Relaxed surfaces of CaMgNi4 (F-43m)

Miller indices refer to the conventional cell with roughly a = 7.0 Å. A slab's termination, or an adsorbate's site, needn't be the most stable one. Unless it was free, the lattice is the bulk crystal's, which may come from another functional.

A (111) slab (4 Ca, 4 Mg and 16 Ni atoms, net moment 5.3 μB), relaxed in RPBE with the first 6 atoms held:
24
Lattice="5.0224 0 0 0 8.699 0 0 0 23.2215" pbc="T T F"
Mg 0 0 11.108
Mg 2.511 4.35 11.108
Ni 2.511 1.45 11.611
Ni 0 5.799 11.611
Ca 0 2.9 12.134
Ca 2.511 7.249 12.134
Ni 0 2.891 7.729
Ca 2.511 4.437 7.878
Ca 0 8.633 7.935
Ni 1.267 2.154 9.603
Ni 3.756 2.154 9.603
Ni 0 4.379 9.594
Ni 1.262 6.542 9.637
Ni 3.761 6.542 9.637
Ni 2.511 8.678 9.642
Ni 1.248 0.707 13.675
Ni 3.775 0.707 13.675
Ni 2.511 2.861 13.724
Ni 1.246 5.093 13.684
Ni 3.776 5.093 13.684
Ni 0 7.272 13.65
Mg 0 3.033 15.147
Mg 2.511 7.168 15.086
Ni 2.511 4.359 15.558

A (111) slab with H added as an adsorbate (4 Ca, 1 H, 4 Mg and 16 Ni atoms, net moment 5.2 μB), relaxed in RPBE with the first 15 atoms held:
25
Lattice="5.0224 0 0 0 8.699 0 0 0 23.2215" pbc="T T F"
Ni 2.511 4.359 6.413
Mg 0 3.033 6.824
Mg 2.511 7.168 6.885
Ni 2.511 2.861 8.248
Ni 1.248 0.707 8.297
Ni 3.775 0.707 8.297
Ni 1.246 5.093 8.287
Ni 3.776 5.093 8.287
Ni 0 7.272 8.321
Ca 0 2.9 9.838
Ca 2.511 7.249 9.838
Ni 2.511 1.45 10.361
Ni 0 5.799 10.361
Mg 0 0 10.863
Mg 2.511 4.35 10.863
Ni 1.275 2.161 12.335
Ni 0.001 4.381 12.341
Ni 1.269 6.544 12.346
Ni 3.768 6.548 12.348
Ni 2.528 8.691 12.337
Ni 3.775 2.167 12.377
Ca 0.026 0.029 14.039
Ca 2.507 4.34 14.182
Ni 0.081 2.972 14.25
H 0.645 3.466 15.62

A (111) slab with H added as an adsorbate (4 Ca, 1 H, 4 Mg and 16 Ni atoms, net moment 5.4 μB), relaxed in RPBE with the first 15 atoms held:
25
Lattice="5.0224 0 0 0 8.699 0 0 0 23.2215" pbc="T T F"
Ni 2.511 4.359 6.413
Mg 0 3.033 6.824
Mg 2.511 7.168 6.885
Ni 2.511 2.861 8.248
Ni 1.248 0.707 8.297
Ni 3.775 0.707 8.297
Ni 1.246 5.093 8.287
Ni 3.776 5.093 8.287
Ni 0 7.272 8.321
Ca 0 2.9 9.838
Ca 2.511 7.249 9.838
Ni 2.511 1.45 10.361
Ni 0 5.799 10.361
Mg 0 0 10.863
Mg 2.511 4.35 10.863
Ni 2.511 8.694 12.345
Ni 1.264 2.158 12.355
Ni 3.759 2.157 12.356
Ni 0 4.366 12.366
Ni 1.247 6.53 12.354
Ni 3.775 6.53 12.353
H 2.511 7.238 13.306
Ca 0.001 8.67 14.006
Ca 2.511 4.378 14.072
Ni 0 2.88 14.241

A (111) slab with H added as an adsorbate (4 Ca, 1 H, 4 Mg and 16 Ni atoms, net moment 5.5 μB), relaxed in RPBE with the first 15 atoms held:
25
Lattice="5.0224 0 0 0 8.699 0 0 0 23.2215" pbc="T T F"
Ni 0 2.891 6.479
Ca 2.511 4.437 6.628
Ca 0 8.633 6.685
Ni 0 4.379 8.344
Ni 1.267 2.154 8.353
Ni 3.756 2.154 8.353
Ni 1.262 6.542 8.387
Ni 3.761 6.542 8.387
Ni 2.511 8.678 8.392
Mg 0 0 9.858
Mg 2.511 4.35 9.858
Ni 2.511 1.45 10.361
Ni 0 5.799 10.361
Ca 0 2.9 10.884
Ca 2.511 7.249 10.884
Ni 2.511 2.87 12.447
Ni 1.248 5.088 12.414
Ni 3.774 5.088 12.414
Ni 0 7.247 12.442
Ni 1.27 0.722 12.455
Ni 3.753 0.722 12.455
H 0 0.006 13.333
Mg 2.511 7.132 13.826
Mg 0 3.08 13.891
Ni 2.511 4.358 14.297

A (111) slab with N added as an adsorbate (4 Ca, 4 Mg, 1 N and 16 Ni atoms, net moment 4.9 μB), relaxed in RPBE with the first 15 atoms held:
25
Lattice="5.0224 0 0 0 8.699 0 0 0 23.2215" pbc="T T F"
Ni 2.511 4.359 6.413
Mg 0 3.033 6.824
Mg 2.511 7.168 6.885
Ni 2.511 2.861 8.248
Ni 1.248 0.707 8.297
Ni 3.775 0.707 8.297
Ni 1.246 5.093 8.287
Ni 3.776 5.093 8.287
Ni 0 7.272 8.321
Ca 0 2.9 9.838
Ca 2.511 7.249 9.838
Ni 2.511 1.45 10.361
Ni 0 5.799 10.361
Mg 0 0 10.863
Mg 2.511 4.35 10.863
Ni 2.511 0.06 12.408
Ni 1.264 2.166 12.37
Ni 3.758 2.166 12.37
Ni 0 4.36 12.375
Ni 1.213 6.501 12.398
Ni 3.809 6.501 12.398
N 2.511 7.26 13.471
Ca 2.511 4.473 14.106
Ca 0 8.596 14.063
Ni 0 2.874 14.251
